Relaxed structures: Imm2 Cu2GeTe3(010) on P31c Ge3N4(10-10)

2 cells of Cu2GeTe3(010) on 1 of Ge3N4(10-10), with [001] along [0001]; the film is strained by +0.8% and −4.1% in the plane and +1.1% along its normal. The learned potential PET-MAD placed the film on the substrate, for up to three pairs of terminations. DFT then relaxed up to 6 Å on each side of the interface, with the rest of the substrate held and the rest of the film rigid, and the same atoms of each slab alone.

The interface (8 Cu, 40 Ge, 48 N and 12 Te atoms), relaxed in r2SCAN+rVV10:
108
Lattice="5.9356 0 0 0 8.2073 0 0 0 46.08" pbc="T T F"
Ge 5.858 0.799 6.575
N 1.714 1.063 6.721
N 2.252 4.078 6.93
N 4.511 1.734 7.205
N 0.108 7.285 7.157
Ge 2.747 2.467 7.27
N 3.145 6.63 7.547
Ge 1.814 7.738 7.817
Ge 2.812 4.948 8.393
Ge 4.748 6.827 8.379
Ge 4.685 1.698 9.118
N 4.598 5.161 9.105
N 3.068 2.528 9.22
N 1.698 0.004 9.591
N 0.208 2.604 9.627
N 4.726 8.18 9.626
N 1.564 5.278 9.769
Ge 5.91 4.372 10.106
Ge 1.727 1.727 10.172
Ge 1.751 6.816 10.754
Ge 4.731 7.851 11.398
N 0.26 6.886 11.816
N 3.227 6.915 11.832
N 5.563 4.104 11.93
N 1.616 1.777 12.002
N 4.583 1.226 12.32
Ge 5.935 2.436 12.609
Ge 5.935 5.526 13.034
Ge 2.967 1.423 13.195
Ge 2.967 6.54 13.619
N 1.616 5.329 13.909
N 4.583 5.88 14.227
N 2.595 0 14.299
N 0.26 2.811 14.396
N 3.227 2.782 14.413
Ge 1.762 3.767 14.867
Ge 4.73 2.712 15.476
Ge 2.967 0.245 16.083
Ge 4.73 5.831 16.059
N 4.583 1.101 16.35
N 1.767 4.104 16.668
N 4.735 4.104 16.668
N 0.26 6.717 16.685
N 3.227 6.717 16.651
N 1.616 1.101 16.986
Ge 5.935 0.245 17.253
Ge 1.762 5.831 17.277
Ge 1.762 2.712 17.86
Ge 4.73 3.767 18.469
N 0.26 2.782 18.923
N 3.227 2.811 18.94
N 5.563 0 19.038
N 1.616 5.88 19.109
N 4.583 5.329 19.427
Ge 5.935 6.54 19.717
Ge 5.935 1.423 20.142
Ge 2.967 5.526 20.302
Ge 2.967 2.436 20.727
N 1.616 1.226 21.017
N 4.583 1.777 21.335
N 2.595 4.104 21.407
N 0.26 6.915 21.504
N 3.227 6.886 21.521
Ge 1.762 7.869 21.957
Ge 4.731 6.83 22.587
Ge 4.712 1.753 23.166
Ge 2.974 4.357 23.195
N 4.575 5.24 23.519
N 1.763 0.007 23.739
N 4.74 0.024 23.766
N 3.205 2.622 23.765
N 0.231 2.666 23.779
N 1.652 5.211 24.146
Ge 1.718 1.734 24.348
Ge 0.011 4.386 24.419
Ge 1.775 6.852 24.964
Ge 4.703 7.873 25.563
N 0.192 6.812 25.909
N 1.512 1.62 26.157
N 5.614 4.069 26.221
N 3.092 7.199 26.203
N 4.494 1.168 26.61
Ge 5.878 2.343 26.838
Ge 2.727 0.679 27.236
Te 0.203 5.606 27.536
Cu 2.626 6.359 28.097
Te 0.864 2.816 29.231
Cu 1.736 0.333 29.343
Te 3.534 5.714 30.489
Ge 5.7 7.649 30.576
Ge 4.897 3.374 30.952
Te 3.579 1.058 31.114
Cu 2.24 5.458 32.753
Te 0.646 3.455 32.979
Te 0.626 7.392 33.021
Cu 1.941 1.306 33.111
Te 3.618 1.337 34.98
Cu 5.07 3.388 35.036
Te 3.618 5.44 34.98
Cu 5.07 7.492 35.036
Te 0.566 3.386 37.13
Te 0.566 7.49 37.13
Ge 2.268 1.335 37.212
Ge 2.268 5.439 37.212
Cu 4.651 3.386 38.782
Cu 4.651 7.49 38.782
Te 3.428 1.336 39.503
Te 3.428 5.439 39.503

The strained slab of Imm2 Cu2GeTe3(010) alone (8 Cu, 4 Ge and 12 Te atoms), relaxed in r2SCAN+rVV10:
24
Lattice="5.9356 0 0 0 8.2073 0 0 0 25.6" pbc="T T F"
Te 0.465 3.39 7.293
Te 0.465 7.493 7.293
Cu 1.681 1.338 8.006
Cu 1.681 5.441 8.006
Ge 5.223 3.389 9.579
Ge 5.223 7.493 9.579
Te 3.496 1.337 9.678
Te 3.496 5.441 9.678
Cu 2.084 1.338 11.778
Te 0.641 3.39 11.81
Cu 2.084 5.442 11.778
Te 0.641 7.494 11.81
Te 3.615 1.339 13.799
Te 3.615 5.442 13.799
Cu 5.066 3.39 13.854
Cu 5.066 7.494 13.854
Te 0.563 3.388 15.949
Te 0.563 7.492 15.949
Ge 2.265 1.337 16.03
Ge 2.265 5.44 16.03
Cu 4.647 3.388 17.601
Cu 4.647 7.492 17.601
Te 3.424 1.338 18.321
Te 3.424 5.441 18.321
